Relaxed point defects in InAlO3 (Pnma)

Each is one defect in a periodic cell, named by the atoms that it adds and removes. Nearby atoms may have rearranged, and its site needn't be the most stable one. Unless it was free, the lattice is the bulk crystal's, which may come from another functional.

One interstitial H atom (Al24HIn24O72, charge +1), loosely relaxed in r2SCAN:
121
Lattice="0 0 10.1421 0 -9.9118 5.0711 14.1705 0 0" pbc="T T T"
O 9.905 -0.828 0.611
O 2.829 -0.799 1.909
In 9.504 -2.474 2.048
O 5.418 -2.447 1.964
O 0.797 -2.469 2.087
Al 13.021 -2.473 2.259
Al 1.136 -4.122 2.818
Al 1.137 -0.823 2.807
In 4.66 -4.144 3.038
O 13.379 -4.119 2.979
O 13.389 -0.825 2.989
O 11.353 -5.777 3.144
O 8.723 -4.131 3.12
O 11.343 -2.464 3.147
In 4.544 -0.902 3.117
O 8.671 -0.786 3.091
O 1.65 -7.428 4.476
O 4.268 -5.793 4.472
O 1.637 -4.131 4.492
O 4.26 -2.521 4.498
O 1.702 -0.828 4.461
O 6.307 -7.426 4.602
In 11.743 -7.43 4.57
O 6.294 -4.138 4.639
In 11.732 -4.13 4.575
O 6.266 -0.82 4.615
In 11.747 -0.827 4.585
Al 8.249 -7.422 4.787
Al 8.225 -4.134 4.795
Al 8.225 -0.82 4.787
Al 5.987 -9.086 5.237
Al 5.942 -5.788 5.358
Al 5.949 -2.486 5.359
In 2.382 -9.086 5.542
O 7.876 -9.086 5.498
O 7.868 -5.787 5.526
O 7.865 -2.469 5.499
In 2.427 -5.779 5.567
In 2.41 -2.493 5.585
O 12.506 -9.085 5.667
O 9.905 -7.431 5.681
O 12.523 -5.783 5.656
O 9.891 -4.131 5.681
O 12.519 -2.482 5.659
O 9.892 -0.82 5.661
O 2.832 -7.463 6.982
O 5.42 -5.814 7.035
O 2.819 -4.141 7.009
O 5.445 -2.475 7.031
O 2.805 -0.826 6.995
O 5.656 -9.091 7.055
In 9.586 -9.085 7.09
In 9.506 -5.786 7.119
In 9.519 -2.48 7.102
O 0.785 -9.086 7.152
O 0.798 -5.792 7.159
O 0.785 -2.487 7.163
Al 13.027 -9.086 7.336
Al 13.021 -5.787 7.33
Al 13.022 -2.488 7.332
H 6.555 -9.102 7.467
Al 1.137 -7.438 7.878
Al 1.137 -4.139 7.889
Al 1.127 -0.833 7.88
O 13.381 -0.83 8.047
O 13.389 -7.435 8.06
In 4.66 -4.117 8.108
O 13.38 -4.141 8.05
In 4.627 -0.84 8.108
O 11.366 -9.086 8.23
O 8.676 -7.473 8.163
In 4.55 -7.361 8.186
O 11.345 -5.795 8.218
O 8.723 -4.13 8.191
O 11.353 -2.483 8.215
O 8.744 -0.827 8.184
O 4.266 -9.086 9.484
O 1.7 -7.434 9.533
O 4.267 -2.47 9.542
O 1.649 -0.833 9.548
O 4.261 -5.742 9.569
O 1.638 -4.131 9.563
In 11.731 -4.13 9.646
In 11.743 -0.83 9.641
O 6.267 -7.441 9.686
In 11.748 -7.432 9.657
O 6.293 -4.123 9.711
O 6.306 -0.835 9.672
Al 8.226 -7.44 9.858
Al 8.225 -4.127 9.867
Al 8.248 -0.839 9.857
Al 5.934 -9.086 10.439
Al 5.949 -5.776 10.431
Al 5.94 -2.473 10.429
In 2.423 -9.087 10.649
O 7.848 -9.086 10.591
O 7.865 -5.791 10.571
In 2.426 -2.483 10.637
O 7.866 -2.473 10.597
O 12.527 -9.086 10.731
O 9.893 -7.44 10.733
In 2.411 -5.769 10.656
O 12.52 -5.777 10.729
O 12.521 -2.476 10.727
O 9.89 -4.128 10.752
O 5.382 -9.086 12.096
O 2.805 -7.435 12.065
O 5.445 -5.787 12.103
O 2.819 -4.12 12.08
O 0.786 -9.086 12.233
In 9.527 -9.086 12.174
O 0.785 -5.774 12.234
In 9.52 -5.78 12.173
Al 13.024 -9.086 12.404
Al 13.022 -5.773 12.403
Al 1.127 -7.428 12.95
O 13.381 -7.43 13.117
In 4.627 -7.422 13.18
O 11.357 -9.086 13.289
O 8.744 -7.434 13.256
O 4.285 -9.087 14.669

One interstitial H atom (Al24HIn24O72, charge -1), relaxed in r2SCAN:
121
Lattice="0 0 10.1421 0 -9.9118 5.0711 14.1705 0 0" pbc="T T T"
O 9.904 -0.811 0.622
O 2.821 -0.815 1.792
O 5.415 -2.447 1.935
O 0.769 -2.495 2.013
In 9.517 -2.467 2.045
Al 13.032 -2.473 2.257
Al 1.169 -0.851 2.737
Al 1.147 -4.115 2.787
In 4.686 -4.128 3.01
O 13.377 -4.113 2.996
O 13.417 -0.837 2.984
O 8.736 -4.125 3.13
O 11.355 -2.454 3.149
In 4.545 -0.822 3.057
O 8.752 -0.814 3.137
O 11.337 -5.753 3.15
O 1.965 -1.056 4.255
O 1.629 -7.406 4.443
O 4.282 -5.788 4.42
O 1.656 -4.14 4.456
O 4.333 -2.531 4.451
O 6.298 -7.444 4.621
In 11.739 -7.423 4.591
O 6.327 -4.155 4.631
In 11.722 -4.117 4.57
O 6.298 -0.816 4.624
In 11.746 -0.817 4.59
Al 8.218 -7.444 4.809
Al 8.225 -4.142 4.805
Al 8.215 -0.813 4.802
Al 5.934 -5.804 5.34
Al 5.965 -2.48 5.325
Al 5.91 -9.08 5.36
In 2.408 -9.083 5.479
In 2.438 -5.775 5.512
O 7.879 -5.797 5.535
O 7.875 -2.478 5.51
O 7.867 -9.08 5.553
In 2.497 -2.519 5.577
O 12.531 -9.079 5.686
O 9.903 -7.436 5.693
O 12.49 -5.766 5.668
O 9.893 -4.129 5.688
O 12.504 -2.48 5.667
O 9.893 -0.831 5.689
O 2.819 -7.437 6.851
O 2.772 -0.804 6.938
O 5.367 -9.077 7.024
O 5.409 -5.806 7.008
O 2.829 -4.142 6.99
O 5.44 -2.465 6.997
O 0.805 -9.081 7.13
In 9.539 -9.08 7.122
O 0.769 -5.755 7.082
In 9.518 -5.782 7.116
O 0.77 -2.492 7.135
In 9.509 -2.469 7.114
Al 13.032 -5.776 7.329
Al 13.018 -2.494 7.339
Al 13.074 -9.079 7.355
Al 1.171 -7.4 7.805
Al 1.149 -4.136 7.859
Al 1.132 -0.838 7.853
In 4.529 -7.425 8.137
O 13.421 -7.411 8.059
In 4.685 -4.122 8.081
O 13.378 -4.138 8.068
O 13.347 -0.859 8.058
In 4.615 -0.807 8.054
O 11.391 -9.079 8.235
O 8.751 -7.435 8.208
O 11.356 -5.796 8.22
O 8.74 -4.124 8.202
O 11.338 -2.496 8.221
O 8.743 -0.813 8.209
O 2.001 -7.191 9.306
O 4.223 -9.085 9.55
O 4.336 -5.713 9.527
O 1.658 -4.11 9.528
O 4.283 -2.463 9.493
O 1.63 -0.847 9.517
In 11.722 -4.132 9.641
O 6.296 -7.434 9.697
In 11.748 -7.433 9.663
O 6.331 -4.094 9.7
O 6.299 -0.804 9.693
In 11.74 -0.826 9.663
H 0.481 -9.056 9.851
Al 8.214 -7.437 9.873
Al 8.227 -4.107 9.875
Al 8.219 -0.803 9.88
Al 5.909 -9.081 10.396
Al 5.967 -5.768 10.397
Al 5.937 -2.447 10.409
In 2.18 -9.08 10.458
O 7.878 -9.081 10.593
O 7.876 -5.772 10.58
In 2.498 -5.73 10.647
In 2.44 -2.476 10.588
O 7.881 -2.452 10.606
O 12.503 -5.769 10.738
O 12.491 -2.484 10.738
O 12.385 -9.082 10.828
O 9.894 -7.419 10.76
O 9.894 -4.12 10.76
O 2.771 -7.446 12.005
O 5.459 -9.081 12.084
O 5.442 -5.785 12.07
O 2.829 -4.109 12.062
In 9.537 -9.08 12.179
O 0.769 -5.759 12.204
In 9.509 -5.78 12.185
O 0.732 -9.083 12.379
Al 13.017 -5.756 12.409
Al 13.019 -9.082 12.46
Al 1.13 -7.414 12.923
In 4.614 -7.443 13.124
O 13.346 -7.393 13.125
O 11.342 -9.081 13.35
O 8.744 -7.436 13.281
O 4.262 -9.082 14.558
